Relaxed structures from a DFT study of the gas-phase addition MoO2F2 + N2H4 → MoO(NH2NH)(OH)F2

They can include metastable forms and fragments. Learned potentials proposed many of the starting structures.

A free molecule (2 F, 4 H, 1 Mo, 2 N and 2 O atoms, singlet), relaxed in ωB97X-D3(BJ):
11
pbc="F F F"
Mo -0.279 -0.055 0.653
F 0.04 1.697 1.281
F -1.521 -0.122 2.077
N 0.131 0.255 -1.253
H 0.142 -0.495 -1.935
N 1.341 0.524 -0.646
H 1.606 1.504 -0.65
H 2.106 -0.135 -0.756
O -1.794 -0.799 -0.273
H -2.445 -1.041 0.401
O 0.672 -1.334 1.101

The reactants' complex (2 F, 4 H, 1 Mo, 2 N and 2 O atoms, singlet), relaxed in ωB97X-D3(BJ):
11
pbc="F F F"
Mo -0.755 0.506 0.995
F -1.863 1.172 2.328
F -2.27 -0.185 0.091
O 0.071 1.844 0.42
O 0.317 -0.5 1.798
N 0.046 -0.498 -0.853
H -0.23 -1.477 -0.869
H -0.379 -0.094 -1.685
N 1.478 -0.455 -1.042
H 1.719 0.534 -0.998
H 1.867 -0.846 -0.185
